Relaxed structures: Im-3m Li(100) on P4/nmm HfSiS(001)

1 cell of Li(100) on 1 of HfSiS(001), with [010] along [100]; the film is strained by +1.2% and +1.2% in the plane and −1.7% along its normal. The learned potential PET-MAD placed the film on the substrate, for up to three pairs of terminations. DFT then relaxed up to 6 Å on each side of the interface, with the rest of the substrate held and the rest of the film rigid, and the same atoms of each slab alone.

The interface (4 Hf, 7 Li, 4 S and 4 Si atoms), relaxed in r2SCAN+rVV10:
19
Lattice="3.5148 0 0 0 3.5148 0 0 0 40.32" pbc="T T F"
S 1.757 0.002 7.145
Hf 0 1.759 8.121
Si 3.511 0.001 10.233
Si 1.756 1.758 10.233
Hf 1.757 0 12.357
S 0 1.757 13.246
S 1.757 0 15.179
Hf 0 1.757 16.068
Si 3.514 0 18.216
Si 1.757 1.757 18.215
Hf 1.756 0 20.293
S 3.513 1.757 21.383
Li 3.509 3.514 23.086
Li 1.745 1.756 24.869
Li 3.497 3.511 26.494
Li 1.736 1.751 28.236
Li 3.493 3.513 29.893
Li 1.737 1.763 31.529
Li 3.494 0.008 33.345

The slab of P4/nmm HfSiS(001) alone (4 Hf, 4 S and 4 Si atoms), relaxed in r2SCAN+rVV10:
12
Lattice="3.5148 0 0 0 3.5148 0 0 0 28" pbc="T T F"
S 1.757 0.002 6.93
Hf 0 1.759 7.905
Si 3.511 0.001 10.017
Si 1.756 1.758 10.017
Hf 1.757 0 12.141
S 0 1.757 13.03
S 1.757 0 14.963
Hf 0 1.757 15.852
Si 0 0 17.997
Si 1.757 1.758 17.997
Hf 1.757 0 20.129
S 0 1.758 21.111

The strained slab of Im-3m Li(100) alone (7 Li atoms), relaxed in r2SCAN+rVV10:
7
Lattice="3.5148 0 0 0 3.5148 0 0 0 24" pbc="T T F"
Li 3.485 3.514 6.788
Li 1.727 1.753 8.632
Li 3.483 3.505 10.355
Li 1.724 1.743 11.98
Li 3.481 3.505 13.637
Li 1.726 1.755 15.273
Li 3.483 3.514 17.089
